Relaxed crystal structures

Nb6NiSn (Pm-3), relaxed in r2SCAN:
{"group": "Pm-3", "cell": {"a": 5.194}, "sites": [["Sn", "1a", 0, 0, 0], ["Ni", "1b", 0.5, 0.5, 0.5], ["Nb", "6f", 0.2581, 0, 0.5]]}

ScTiNi2 (P4/mmm), relaxed in r2SCAN:
{"group": "P4/mmm", "cell": {"a": 3.025, "c": 6.37}, "sites": [["Sc", "1a", 0, 0, 0], ["Ti", "1b", 0, 0, 0.5], ["Ni", "2h", 0.5, 0.5, 0.2887]]}

ScNb7Ni2 (P4/mmm), relaxed in r2SCAN:
{"group": "P4/mmm", "cell": {"a": 3.25, "c": 15.949}, "sites": [["Sc", "1a", 0, 0, 0], ["Ni", "2h", 0.5, 0.5, 0.0981], ["Nb", "2g", 0, 0, 0.1884], ["Nb", "2h", 0.5, 0.5, 0.2908], ["Nb", "2g", 0, 0, 0.3931], ["Nb", "1d", 0.5, 0.5, 0.5]]}

Sc2Nb7Ni (P4/mmm), relaxed in r2SCAN:
{"group": "P4/mmm", "cell": {"a": 3.308, "c": 16.536}, "sites": [["Ni", "1a", 0, 0, 0], ["Sc", "2h", 0.5, 0.5, 0.0911], ["Nb", "2g", 0, 0, 0.2087], ["Nb", "2h", 0.5, 0.5, 0.2991], ["Nb", "2g", 0, 0, 0.4002], ["Nb", "1d", 0.5, 0.5, 0.5]]}

Sc2Mo7Ni (P4/mmm), relaxed in r2SCAN:
{"group": "P4/mmm", "cell": {"a": 3.166, "c": 16.036}, "sites": [["Ni", "1a", 0, 0, 0], ["Sc", "2h", 0.5, 0.5, 0.0969], ["Mo", "2g", 0, 0, 0.2108], ["Mo", "2h", 0.5, 0.5, 0.3025], ["Mo", "2g", 0, 0, 0.4026], ["Mo", "1d", 0.5, 0.5, 0.5]]}

Sc2Tc3Ni (P63/mmc), relaxed in r2SCAN:
{"group": "P6_3/mmc", "cell": {"a": 5.056, "c": 8.676}, "sites": [["Sc", "4f", "1/3", "2/3", 0.0662], ["Ni", "2a", 0, 0, 0], ["Tc", "6h", 0.8313, 0.6626, 0.25]]}

Tc6NiSn (P-6m2), relaxed in PBEsol:
{"group": "P-6m2", "cell": {"a": 5.46, "c": 4.4}, "sites": [["Sn", "1c", "1/3", "2/3", 0], ["Ni", "1f", "2/3", "1/3", 0.5], ["Tc", "3j", 0.8284, 0.1716, 0], ["Tc", "3k", 0.1602, 0.8398, 0.5]]}

Sc2V11Ni3 (P4/mmm), relaxed in PBEsol:
{"group": "P4/mmm", "cell": {"a": 2.967, "c": 24.219}, "sites": [["Ni", "1a", 0, 0, 0], ["Sc", "2h", 0.5, 0.5, 0.068], ["Ni", "2g", 0, 0, 0.1413], ["V", "2h", 0.5, 0.5, 0.1974], ["V", "2g", 0, 0, 0.2571], ["V", "2h", 0.5, 0.5, 0.3163], ["V", "2g", 0, 0, 0.3788], ["V", "2h", 0.5, 0.5, 0.439], ["V", "1b", 0, 0, 0.5]]}

Sc2V11Ni3 (P4/mmm), relaxed in r2SCAN:
{"group": "P4/mmm", "cell": {"a": 3.01, "c": 24.421}, "sites": [["Ni", "1a", 0, 0, 0], ["Sc", "2h", 0.5, 0.5, 0.0674], ["Ni", "2g", 0, 0, 0.1393], ["V", "2h", 0.5, 0.5, 0.1956], ["V", "2g", 0, 0, 0.2556], ["V", "2h", 0.5, 0.5, 0.3147], ["V", "2g", 0, 0, 0.378], ["V", "2h", 0.5, 0.5, 0.4388], ["V", "1b", 0, 0, 0.5]]}

ScNb5Sn2 (P-4m2), relaxed in PBEsol:
{"group": "P-4m2", "cell": {"a": 5.244, "c": 5.431}, "sites": [["Sc", "1a", 0, 0, 0], ["Nb", "1d", 0, 0, 0.5], ["Sn", "2g", 0, 0.5, 0.7571], ["Nb", "4k", 0.2426, 0.5, 0.2658]]}

Sc4Tc3Ni (Im-3m), relaxed in r2SCAN:
{"group": "Im-3m", "cell": {"a": 6.421}, "sites": [["Ni", "2a", 0, 0, 0], ["Tc", "6b", 0, 0.5, 0.5], ["Sc", "8c", 0.25, 0.25, 0.25]]}

Sc3Ru4Sn (Im-3m), relaxed in PBEsol:
{"group": "Im-3m", "cell": {"a": 6.328}, "sites": [["Sn", "2a", 0, 0, 0], ["Sc", "6b", 0, 0.5, 0.5], ["Ru", "8c", 0.25, 0.25, 0.25]]}

Sc4Ru3Sn (Im-3m), relaxed in PBEsol:
{"group": "Im-3m", "cell": {"a": 6.498}, "sites": [["Sn", "2a", 0, 0, 0], ["Ru", "6b", 0, 0.5, 0.5], ["Sc", "8c", 0.25, 0.25, 0.25]]}

Sc2Mo3Ni (R-3m), relaxed in r2SCAN:
{"group": "R-3m", "cell": {"a": 5.132, "c": 13.389}, "sites": [["Ni", "3a", 0, 0, 0], ["Mo", "9d", 0.5, 0, 0.5], ["Sc", "6c", 0, 0, 0.3721]]}

ScIn6Sn (P4/mmm), relaxed in r2SCAN:
{"group": "P4/mmm", "cell": {"a": 4.389, "c": 10.296}, "sites": [["Sc", "1a", 0, 0, 0], ["Sn", "1c", 0.5, 0.5, 0], ["In", "4i", 0, 0.5, 0.2412], ["In", "1b", 0, 0, 0.5], ["In", "1d", 0.5, 0.5, 0.5]]}
